Relaxed structures from a DFT study of atomic O adsorbed on bare RuO2(110)

They can include metastable forms and reference structures, such as a clean host or a free molecule. Learned potentials proposed many of the starting structures, and made any amorphous part.

A slab (O73Ru36, net moment 12.4 μB), relaxed in r2SCAN+rVV10 with the first 36 atoms held:
109
Lattice="11.253 0 0 -4.1649 10.4539 0 0 0 26" pbc="T T F"
O 0 0 5
O 8.683 1.742 5
O 6.114 3.484 5
O 3.544 5.227 5
O 0.975 6.969 5
O -1.594 8.711 5
O 2.367 0.725 6.229
Ru 4.341 0.871 6.229
Ru 9.967 0.871 6.229
O 6.316 1.017 6.229
O -0.202 2.467 6.229
Ru 1.772 2.613 6.229
Ru 7.398 2.613 6.229
O 3.747 2.759 6.229
O 8.481 4.21 6.229
Ru -0.797 4.356 6.229
Ru 4.829 4.356 6.229
O 1.177 4.501 6.229
O 5.911 5.952 6.229
Ru 2.26 6.098 6.229
Ru 7.886 6.098 6.229
O -1.392 6.244 6.229
O 3.342 7.694 6.229
Ru -0.31 7.84 6.229
Ru 5.316 7.84 6.229
O 7.29 7.986 6.229
O 0.773 9.436 6.229
Ru -2.879 9.582 6.229
Ru 2.747 9.582 6.229
O 4.721 9.728 6.229
O 0 0 7.457
O 8.683 1.742 7.457
O 6.114 3.484 7.457
O 3.544 5.227 7.457
O 0.975 6.969 7.457
O -1.594 8.711 7.457
O 4.342 0.87 8.099
O 1.766 2.617 8.106
O -0.797 4.355 8.11
O 7.893 6.094 8.106
O 5.316 7.84 8.099
O 2.748 9.582 8.102
Ru 5.626 0 9.328
Ru 3.056 1.743 9.316
Ru 6.604 6.967 9.316
Ru 4.034 8.71 9.327
Ru 0.001 0 9.414
O 1.976 0.145 9.373
O 6.707 1.596 9.377
Ru 8.683 1.74 9.415
O -0.598 1.891 9.384
O 4.14 3.338 9.373
Ru 0.465 3.5 9.352
Ru 6.115 3.485 9.414
O 8.094 3.628 9.384
O 1.566 5.083 9.384
Ru -2.058 5.211 9.352
Ru 3.544 5.226 9.414
O 5.519 5.373 9.373
O -0.995 6.819 9.384
Ru 0.977 6.971 9.415
O 2.953 7.115 9.377
O 7.684 8.565 9.373
Ru -1.594 8.71 9.414
O 0.38 8.86 9.377
O 5.115 10.305 9.377
O 1.769 2.616 10.548
O 7.891 6.095 10.548
O 4.341 0.872 10.568
O -0.797 4.355 10.64
O 5.319 7.838 10.569
O 2.747 9.582 10.567
O 8.675 1.726 11.333
O 6.108 3.482 11.336
O 3.552 5.228 11.336
O 0.986 6.983 11.333
O -1.595 8.718 11.336
O -4.163 10.446 11.336
Ru 4.338 0.874 12.421
Ru 1.769 2.616 12.393
Ru 7.892 6.094 12.393
Ru 5.323 7.836 12.421
Ru 2.748 9.582 12.421
O 2.373 0.748 12.614
Ru 9.97 0.864 12.645
O 6.301 0.995 12.613
O -0.174 2.464 12.563
Ru 7.394 2.61 12.645
O 3.728 2.745 12.614
O 8.47 4.233 12.562
O 1.19 4.477 12.563
O 5.932 5.965 12.615
Ru 2.266 6.099 12.646
O -1.418 6.246 12.561
O 3.359 7.715 12.614
Ru -0.309 7.846 12.644
O 7.287 7.963 12.615
O 0.787 9.459 12.613
O 4.708 9.705 12.614
Ru -0.796 4.355 12.707
Ru 4.83 4.355 12.665
Ru -2.879 9.582 12.665
O 8.686 1.742 13.751
O 6.108 3.476 13.769
O 3.552 5.233 13.77
O 0.975 6.967 13.751
O -1.59 8.719 13.769
O 7.085 10.445 13.77
O -0.796 4.357 14.403

A slab (O73Ru36, net moment 5.8 μB), relaxed in rev-vdW-DF2 with the first 36 atoms held:
109
Lattice="11.316 0 0 -4.1882 10.5124 0 0 0 26.1456" pbc="T T F"
O 0 0 5.028
O 8.732 1.752 5.028
O 6.148 3.503 5.028
O 3.564 5.256 5.028
O 0.981 7.008 5.028
O -1.603 8.76 5.028
O 2.38 0.729 6.264
Ru 4.365 0.876 6.264
Ru 10.023 0.876 6.264
O 6.351 1.023 6.264
O -0.203 2.481 6.264
Ru 1.782 2.628 6.264
Ru 7.439 2.628 6.264
O 3.768 2.775 6.264
O 8.528 4.234 6.264
Ru -0.802 4.38 6.264
Ru 4.856 4.38 6.264
O 1.184 4.526 6.264
O 5.944 5.985 6.264
Ru 2.273 6.132 6.264
Ru 7.93 6.132 6.264
O -1.4 6.279 6.264
O 3.361 7.737 6.264
Ru -0.312 7.884 6.264
Ru 5.346 7.884 6.264
O 7.331 8.031 6.264
O 0.777 9.489 6.264
Ru -2.895 9.636 6.264
Ru 2.762 9.636 6.264
O 4.747 9.783 6.264
O 0 0 7.499
O 8.732 1.752 7.499
O 6.148 3.503 7.499
O 3.564 5.256 7.499
O 0.981 7.008 7.499
O -1.603 8.76 7.499
O 4.368 0.874 8.155
O 1.777 2.632 8.161
O -0.801 4.38 8.166
O 7.937 6.128 8.161
O 5.345 7.885 8.155
O 2.763 9.636 8.157
Ru 5.658 0 9.373
O 1.981 0.138 9.424
O 6.751 1.613 9.428
Ru 3.073 1.753 9.363
O -0.607 1.895 9.434
O 4.169 3.365 9.424
Ru 0.468 3.519 9.398
O 8.135 3.641 9.434
O 1.579 5.119 9.434
Ru -2.07 5.24 9.398
O 5.545 5.394 9.424
O -0.996 6.864 9.434
Ru 6.641 7.006 9.363
O 2.963 7.146 9.428
O 7.733 8.621 9.424
Ru 4.056 8.759 9.373
O 0.376 8.9 9.428
O 5.15 10.371 9.428
Ru 0.001 0.001 9.454
Ru 8.732 1.75 9.454
Ru 6.15 3.504 9.455
Ru 3.564 5.255 9.455
Ru 0.982 7.009 9.454
Ru -1.603 8.759 9.455
O 4.364 0.878 10.6
O 1.781 2.629 10.582
O 7.933 6.13 10.582
O 5.35 7.882 10.6
O 2.763 9.636 10.6
O -0.801 4.38 10.69
O 0.003 -0.001 11.385
O 8.724 1.737 11.381
O 6.148 3.505 11.386
O 3.566 5.254 11.386
O 0.991 7.022 11.381
O -1.605 8.76 11.385
Ru 1.78 2.63 12.446
Ru 7.935 6.129 12.445
Ru 4.363 0.878 12.48
Ru 5.351 7.881 12.48
Ru 2.763 9.635 12.476
O 2.394 0.757 12.621
O 6.332 0.998 12.624
O -0.179 2.489 12.591
O 3.747 2.752 12.621
O 8.529 4.257 12.59
O 1.185 4.502 12.591
O 5.968 6.007 12.622
O -1.422 6.27 12.589
O 3.382 7.76 12.625
O 7.32 8.002 12.622
O 0.792 9.517 12.624
O 4.734 9.754 12.624
Ru 10.022 0.872 12.685
Ru 7.44 2.622 12.684
Ru 4.857 4.379 12.704
Ru 2.275 6.136 12.685
Ru -0.307 7.887 12.684
Ru -2.895 9.636 12.704
Ru -0.801 4.379 12.781
O 8.727 1.742 13.769
O 6.14 3.488 13.786
O 3.574 5.27 13.787
O 0.987 7.016 13.769
O -1.592 8.773 13.786
O 7.118 10.498 13.787
O -0.801 4.381 14.486

A slab (O73Ru36, net moment 8.6 μB), relaxed in vdW-DF2 with the first 36 atoms held:
109
Lattice="11.6063 0 0 -4.2956 10.7821 0 0 0 26.8164" pbc="T T F"
O 0 0 5.157
O 8.956 1.797 5.157
O 6.306 3.593 5.157
O 3.655 5.391 5.157
O 1.006 7.188 5.157
O -1.644 8.985 5.157
O 2.441 0.748 6.425
Ru 4.477 0.898 6.425
Ru 10.28 0.898 6.425
O 6.514 1.049 6.425
O -0.208 2.545 6.425
Ru 1.828 2.695 6.425
Ru 7.63 2.695 6.425
O 3.865 2.846 6.425
O 8.747 4.342 6.425
Ru -0.822 4.493 6.425
Ru 4.981 4.493 6.425
O 1.214 4.642 6.425
O 6.097 6.139 6.425
Ru 2.331 6.29 6.425
Ru 8.134 6.29 6.425
O -1.436 6.44 6.425
O 3.447 7.936 6.425
Ru -0.32 8.086 6.425
Ru 5.483 8.086 6.425
O 7.519 8.237 6.425
O 0.797 9.732 6.425
Ru -2.969 9.883 6.425
Ru 2.833 9.883 6.425
O 4.869 10.034 6.425
O 0 0 7.691
O 8.956 1.797 7.691
O 6.306 3.593 7.691
O 3.655 5.391 7.691
O 1.006 7.188 7.691
O -1.644 8.985 7.691
O 4.48 0.897 8.366
O 1.825 2.698 8.371
O -0.822 4.492 8.381
O 8.138 6.287 8.37
O 5.482 8.087 8.366
O 2.834 9.883 8.368
Ru 5.803 0 9.62
Ru 3.152 1.798 9.609
Ru 0.479 3.61 9.647
Ru -2.122 5.374 9.647
Ru 6.811 7.186 9.609
Ru 4.16 8.984 9.62
Ru 0.001 0 9.697
O 2.034 0.146 9.666
O 6.922 1.652 9.671
Ru 8.956 1.796 9.697
O -0.62 1.947 9.677
O 4.273 3.448 9.666
Ru 6.307 3.594 9.698
O 8.346 3.738 9.677
O 1.617 5.247 9.677
Ru 3.656 5.39 9.698
O 5.69 5.536 9.666
O -1.023 7.037 9.677
Ru 1.007 7.189 9.697
O 3.041 7.333 9.67
O 7.929 8.838 9.666
Ru -1.645 8.984 9.698
O 0.388 9.132 9.671
O 5.28 10.634 9.67
O 4.476 0.9 10.885
O 1.825 2.697 10.869
O 8.138 6.287 10.869
O 5.487 8.084 10.885
O 2.834 9.883 10.885
O -0.822 4.492 10.964
O 8.949 1.784 11.67
O 6.305 3.593 11.673
O 3.659 5.391 11.673
O 1.015 7.199 11.67
O -1.644 8.987 11.673
O -4.294 10.78 11.673
Ru 4.475 0.9 12.807
Ru 1.825 2.698 12.774
Ru 8.139 6.286 12.774
Ru 5.489 8.082 12.807
Ru 2.834 9.883 12.804
O -0.179 2.549 12.94
O 8.742 4.369 12.94
O 1.222 4.614 12.94
O -1.464 6.435 12.939
O 2.455 0.778 12.967
Ru 10.281 0.892 13.017
O 6.494 1.024 12.965
Ru 7.628 2.691 13.016
O 3.841 2.822 12.967
Ru 4.982 4.492 13.044
O 6.123 6.161 12.968
Ru 2.336 6.292 13.017
O 3.47 7.959 12.966
Ru -0.317 8.091 13.015
O 7.509 8.205 12.968
O 0.812 9.762 12.965
Ru -2.969 9.883 13.044
O 4.856 10.003 12.966
Ru -0.822 4.492 13.124
O 8.953 1.789 14.118
O 1.011 7.194 14.118
O 6.293 3.583 14.15
O 3.67 5.4 14.152
O -1.64 9 14.15
O 7.308 10.766 14.152
O -0.821 4.494 14.856

A slab (O73Ru36, net moment 7.9 μB), relaxed in RPBE with the first 36 atoms held:
109
Lattice="11.4398 0 0 -4.234 10.6274 0 0 0 26.4316" pbc="T T F"
O 0 0 5.083
O 8.827 1.771 5.083
O 6.216 3.542 5.083
O 3.603 5.314 5.083
O 0.991 7.085 5.083
O -1.621 8.856 5.083
O 2.406 0.737 6.332
Ru 4.413 0.885 6.332
Ru 10.133 0.885 6.332
O 6.421 1.034 6.332
O -0.205 2.508 6.332
Ru 1.801 2.656 6.332
Ru 7.521 2.656 6.332
O 3.809 2.805 6.332
O 8.622 4.28 6.332
Ru -0.81 4.428 6.332
Ru 4.909 4.428 6.332
O 1.196 4.576 6.332
O 6.009 6.051 6.332
Ru 2.297 6.199 6.332
Ru 8.017 6.199 6.332
O -1.415 6.348 6.332
O 3.398 7.822 6.332
Ru -0.315 7.97 6.332
Ru 5.404 7.97 6.332
O 7.411 8.119 6.332
O 0.786 9.593 6.332
Ru -2.927 9.741 6.332
Ru 2.793 9.741 6.332
O 4.799 9.889 6.332
O 0 0 7.581
O 8.827 1.771 7.581
O 6.216 3.542 7.581
O 3.603 5.314 7.581
O 0.991 7.085 7.581
O -1.621 8.856 7.581
O 4.415 0.884 8.244
O 1.798 2.659 8.249
O 8.022 6.196 8.249
O 5.404 7.971 8.244
O 2.793 9.741 8.246
O -0.81 4.428 8.256
Ru 5.72 0 9.478
O 2.002 0.14 9.531
O 6.825 1.632 9.536
Ru 3.105 1.773 9.468
O -0.614 1.916 9.541
O 4.214 3.402 9.531
Ru 0.469 3.56 9.506
O 8.224 3.68 9.541
O 1.596 5.175 9.541
Ru -2.089 5.295 9.506
O 5.606 5.453 9.531
O -1.006 6.939 9.541
Ru 6.715 7.082 9.468
O 2.995 7.224 9.535
O 7.818 8.715 9.531
Ru 4.101 8.855 9.478
O 0.379 8.997 9.535
O 5.207 10.486 9.535
Ru 0.001 0.001 9.564
Ru 8.828 1.77 9.564
Ru 6.217 3.543 9.564
Ru 3.603 5.312 9.564
Ru 0.992 7.085 9.564
Ru -1.621 8.855 9.564
O 4.412 0.887 10.724
O 1.797 2.66 10.71
O 8.023 6.195 10.71
O 5.409 7.968 10.724
O 2.793 9.741 10.723
O -0.81 4.428 10.796
O 0.001 0.001 11.517
O 8.822 1.759 11.514
O 6.218 3.542 11.517
O 3.603 5.312 11.517
O 1 7.095 11.514
O -1.621 8.854 11.517
Ru 4.41 0.888 12.616
Ru 1.798 2.66 12.586
Ru 8.023 6.195 12.586
Ru 5.411 7.966 12.616
Ru 2.794 9.741 12.613
O 2.421 0.77 12.784
Ru 10.133 0.878 12.838
O 6.397 1.005 12.78
O -0.178 2.521 12.773
Ru 7.517 2.651 12.837
O 3.784 2.779 12.784
O 8.625 4.308 12.773
O 1.195 4.546 12.773
O 6.037 6.075 12.785
Ru 2.304 6.203 12.838
O -1.441 6.334 12.772
O 3.424 7.849 12.781
Ru -0.312 7.977 12.837
O 7.399 8.085 12.784
O 0.803 9.626 12.78
O 4.784 9.855 12.781
Ru 4.91 4.427 12.866
Ru -2.927 9.741 12.866
Ru -0.81 4.427 12.979
O 8.819 1.755 13.919
O 1.002 7.098 13.919
O 6.202 3.528 13.955
O 3.619 5.326 13.956
O -1.613 8.874 13.955
O 7.2 10.608 13.956
O -0.809 4.429 14.688
